Relaxed crystal structures

Mn16SbO31 (Cm), relaxed in r2SCAN+U:
{"group": "Cm", "cell": {"a": 11.868, "b": 12.408, "c": 8.737, "beta": 132.12}, "sites": [["Mn", "2a", 0, 0, 0], ["Mn", "2a", 0.0353, 0, 0.3276], ["Mn", "2a", 0.1702, 0, 0.8105], ["Mn", "2a", 0.2963, 0, 0.311], ["Mn", "2a", 0.4027, 0, 0.7869], ["Mn", "2a", 0.517, 0, 0.2754], ["Mn", "2a", 0.646, 0, 0.7828], ["Mn", "2a", 0.7624, 0, 0.244], ["Mn", "4b", 0.0319, 0.2501, 0.798], ["Mn", "4b", 0.154, 0.2477, 0.295], ["Mn", "4b", 0.2781, 0.2507, 0.7943], ["Mn", "4b", 0.4062, 0.2501, 0.2982], ["Sb", "2a", 0.8376, 0, 0.5995], ["O", "2a", 0.1594, 0, 0.0163], ["O", "2a", 0.189, 0, 0.6097], ["O", "2a", 0.3919, 0, 0.9947], ["O", "2a", 0.4291, 0, 0.5942], ["O", "2a", 0.6111, 0, 0.9587], ["O", "2a", 0.6657, 0, 0.58], ["O", "2a", 0.8612, 0, 0.0217], ["O", "4b", 0.1278, 0.2494, 0.4888], ["O", "4b", 0.1437, 0.0936, 0.2769], ["O", "4b", 0.1501, 0.3467, 0.7891], ["O", "4b", 0.152, 0.1524, 0.7905], ["O", "4b", 0.1642, 0.4043, 0.3098], ["O", "4b", 0.1845, 0.2523, 0.1034], ["O", "4b", 0.374, 0.2484, 0.49], ["O", "4b", 0.4049, 0.1562, 0.7948], ["O", "4b", 0.4084, 0.0978, 0.2969], ["O", "4b", 0.4081, 0.3635, 0.8007], ["O", "4b", 0.4156, 0.4025, 0.3282], ["O", "4b", 0.4335, 0.2518, 0.1032]]}

Mn16AsO31 (Fmm2), relaxed in r2SCAN+U:
{"group": "Fmm2", "cell": {"a": 11.67, "b": 12.435, "c": 12.734}, "sites": [["Mn", "4a", 0, 0, 0], ["Mn", "4a", 0, 0, 0.4715], ["Mn", "8b", 0.25, 0.25, 0.2219], ["Mn", "8c", 0, 0.2483, 0.2192], ["Mn", "8d", 0.1241, 0, 0.2278], ["Mn", "8d", 0.1374, 0, 0.7031], ["Mn", "8d", 0.2474, 0, 0.9686], ["Mn", "16e", 0.1253, 0.2484, 0.471], ["As", "4a", 0, 0, 0.8274], ["O", "4a", 0, 0, 0.1414], ["O", "4a", 0, 0, 0.3243], ["O", "4a", 0, 0, 0.6209], ["O", "8b", 0.25, 0.25, 0.0683], ["O", "8b", 0.25, 0.25, 0.374], ["O", "8c", 0, 0.2465, 0.8726], ["O", "8c", 0, 0.2487, 0.0677], ["O", "8d", 0.233, 0, 0.116], ["O", "8d", 0.2497, 0, 0.815], ["O", "16e", 0.1218, 0.0973, 0.9684], ["O", "16e", 0.1244, 0.1516, 0.7184], ["O", "16e", 0.1247, 0.153, 0.2233], ["O", "16e", 0.1264, 0.0964, 0.4721]]}

Mn16O31Se (Fmm2), relaxed in r2SCAN+U:
{"group": "Fmm2", "cell": {"a": 11.667, "b": 12.445, "c": 12.758}, "sites": [["Mn", "4a", 0, 0, 0], ["Mn", "4a", 0, 0, 0.4711], ["Mn", "8b", 0.25, 0.25, 0.2204], ["Mn", "8c", 0, 0.2491, 0.2187], ["Mn", "8d", 0.1247, 0, 0.2281], ["Mn", "8d", 0.1368, 0, 0.7048], ["Mn", "8d", 0.2482, 0, 0.9697], ["Mn", "16e", 0.1253, 0.2493, 0.4709], ["Se", "4a", 0, 0, 0.8271], ["O", "4a", 0, 0, 0.1396], ["O", "4a", 0, 0, 0.3227], ["O", "4a", 0, 0, 0.6199], ["O", "8b", 0.25, 0.25, 0.0678], ["O", "8b", 0.25, 0.25, 0.3737], ["O", "8c", 0, 0.2439, 0.8726], ["O", "8c", 0, 0.2497, 0.0674], ["O", "8d", 0.2382, 0, 0.1188], ["O", "8d", 0.2491, 0, 0.8156], ["O", "16e", 0.124, 0.0972, 0.9763], ["O", "16e", 0.1244, 0.1527, 0.2234], ["O", "16e", 0.126, 0.0967, 0.4707], ["O", "16e", 0.1265, 0.1527, 0.7153]]}

Mn16TeO31 (Cm), relaxed in r2SCAN+U:
{"group": "Cm", "cell": {"a": 11.929, "b": 12.413, "c": 8.762, "beta": 132.06}, "sites": [["Mn", "2a", 0, 0, 0], ["Mn", "2a", 0.0343, 0, 0.3254], ["Mn", "2a", 0.1711, 0, 0.8098], ["Mn", "2a", 0.2945, 0, 0.3064], ["Mn", "2a", 0.3995, 0, 0.7786], ["Mn", "2a", 0.5119, 0, 0.265], ["Mn", "2a", 0.645, 0, 0.7805], ["Mn", "2a", 0.7605, 0, 0.2351], ["Mn", "4b", 0.0293, 0.2503, 0.791], ["Mn", "4b", 0.1519, 0.2469, 0.29], ["Mn", "4b", 0.2741, 0.2497, 0.7874], ["Mn", "4b", 0.4036, 0.2502, 0.2921], ["Te", "2a", 0.8295, 0, 0.5922], ["O", "2a", 0.1568, 0, 0.0119], ["O", "2a", 0.188, 0, 0.6068], ["O", "2a", 0.3914, 0, 0.9891], ["O", "2a", 0.427, 0, 0.5884], ["O", "2a", 0.6072, 0, 0.9512], ["O", "2a", 0.6627, 0, 0.572], ["O", "2a", 0.8604, 0, 0.02], ["O", "4b", 0.1244, 0.2495, 0.4817], ["O", "4b", 0.1417, 0.0936, 0.2728], ["O", "4b", 0.1482, 0.1514, 0.7846], ["O", "4b", 0.1484, 0.3464, 0.7838], ["O", "4b", 0.1648, 0.4049, 0.3092], ["O", "4b", 0.1818, 0.2523, 0.0981], ["O", "4b", 0.3715, 0.248, 0.484], ["O", "4b", 0.402, 0.1568, 0.7881], ["O", "4b", 0.4032, 0.3711, 0.7894], ["O", "4b", 0.4061, 0.0976, 0.2905], ["O", "4b", 0.4147, 0.4027, 0.3266], ["O", "4b", 0.4321, 0.252, 0.0983]]}

Mn16O31Cl (Fmm2), relaxed in r2SCAN+U:
{"group": "Fmm2", "cell": {"a": 11.627, "b": 12.392, "c": 12.728}, "sites": [["Mn", "4a", 0, 0, 0], ["Mn", "4a", 0, 0, 0.4759], ["Mn", "8b", 0.25, 0.25, 0.2249], ["Mn", "8c", 0, 0.2497, 0.7247], ["Mn", "8d", 0.1247, 0, 0.2325], ["Mn", "8d", 0.1351, 0, 0.7112], ["Mn", "8d", 0.2485, 0, 0.9743], ["Mn", "16e", 0.1251, 0.2495, 0.476], ["Cl", "4a", 0, 0, 0.8298], ["O", "4a", 0, 0, 0.1401], ["O", "4a", 0, 0, 0.3268], ["O", "4a", 0, 0, 0.6245], ["O", "8b", 0.25, 0.25, 0.0727], ["O", "8b", 0.25, 0.25, 0.3789], ["O", "8c", 0, 0.2474, 0.8782], ["O", "8c", 0, 0.2493, 0.5725], ["O", "8d", 0.2422, 0, 0.1256], ["O", "8d", 0.2483, 0, 0.8211], ["O", "16e", 0.1241, 0.0974, 0.9829], ["O", "16e", 0.1245, 0.1531, 0.2276], ["O", "16e", 0.1259, 0.0969, 0.4752], ["O", "16e", 0.1269, 0.1524, 0.7204]]}

Mn16O31S (Fmm2), relaxed in r2SCAN+U:
{"group": "Fmm2", "cell": {"a": 11.608, "b": 12.412, "c": 12.626}, "sites": [["Mn", "4a", 0, 0, 0], ["Mn", "4a", 0, 0, 0.481], ["Mn", "8b", 0.25, 0.25, 0.229], ["Mn", "8c", 0, 0.2496, 0.7295], ["Mn", "8d", 0.1244, 0, 0.2352], ["Mn", "8d", 0.1338, 0, 0.7191], ["Mn", "8d", 0.2482, 0, 0.9801], ["Mn", "16e", 0.1252, 0.2494, 0.4803], ["S", "4a", 0, 0, 0.8333], ["O", "4a", 0, 0, 0.1444], ["O", "4a", 0, 0, 0.3312], ["O", "4a", 0, 0, 0.6302], ["O", "8b", 0.25, 0.25, 0.077], ["O", "8b", 0.25, 0.25, 0.3831], ["O", "8c", 0, 0.2489, 0.8827], ["O", "8c", 0, 0.2496, 0.577], ["O", "8d", 0.2405, 0, 0.1293], ["O", "8d", 0.2489, 0, 0.8262], ["O", "16e", 0.1244, 0.1531, 0.2319], ["O", "16e", 0.1249, 0.0977, 0.9864], ["O", "16e", 0.1262, 0.0966, 0.4804], ["O", "16e", 0.1268, 0.1531, 0.7252]]}

Mn16O31F (Fmm2), relaxed in r2SCAN+U:
{"group": "Fmm2", "cell": {"a": 11.57, "b": 12.389, "c": 12.531}, "sites": [["Mn", "4a", 0, 0, 0], ["Mn", "4a", 0, 0, 0.4909], ["Mn", "8b", 0.25, 0.25, 0.2409], ["Mn", "8c", 0, 0.25, 0.2405], ["Mn", "8d", 0.1247, 0, 0.2429], ["Mn", "8d", 0.1297, 0, 0.7346], ["Mn", "8d", 0.2497, 0, 0.989], ["Mn", "16e", 0.125, 0.2498, 0.4908], ["O", "4a", 0, 0, 0.1452], ["O", "4a", 0, 0, 0.3389], ["O", "4a", 0, 0, 0.643], ["O", "8b", 0.25, 0.25, 0.0882], ["O", "8b", 0.25, 0.25, 0.3937], ["O", "8c", 0, 0.2499, 0.588], ["O", "8c", 0, 0.2498, 0.8933], ["O", "8d", 0.2481, 0, 0.1425], ["O", "8d", 0.2499, 0, 0.3369], ["O", "16e", 0.1239, 0.0972, 0.9904], ["O", "16e", 0.1252, 0.0973, 0.4906], ["O", "16e", 0.1252, 0.1519, 0.7406], ["O", "16e", 0.1248, 0.1528, 0.2411], ["F", "4a", 0, 0, 0.84]]}

Mn16O31N (Fmm2), relaxed in r2SCAN+U:
{"group": "Fmm2", "cell": {"a": 11.523, "b": 12.417, "c": 12.432}, "sites": [["Mn", "4a", 0, 0, 0], ["Mn", "4a", 0, 0, 0.5], ["Mn", "8b", 0.25, 0.25, 0.2503], ["Mn", "8c", 0, 0.2493, 0.2497], ["Mn", "8d", 0.1249, 0, 0.2501], ["Mn", "8d", 0.1253, 0, 0.7499], ["Mn", "8d", 0.2495, 0, 0.0002], ["Mn", "16e", 0.125, 0.2496, 0.5001], ["N", "4a", 0, 0, 0.8476], ["O", "4a", 0, 0, 0.1542], ["O", "4a", 0, 0, 0.348], ["O", "4a", 0, 0, 0.6522], ["O", "8b", 0.25, 0.25, 0.0976], ["O", "8b", 0.25, 0.25, 0.4027], ["O", "8c", 0, 0.2494, 0.9025], ["O", "8c", 0, 0.2499, 0.5974], ["O", "8d", 0.2484, 0, 0.1515], ["O", "8d", 0.2499, 0, 0.8472], ["O", "16e", 0.1252, 0.0973, 0.5], ["O", "16e", 0.1249, 0.0976, 0.9997], ["O", "16e", 0.125, 0.1526, 0.2501], ["O", "16e", 0.1246, 0.1527, 0.7503]]}
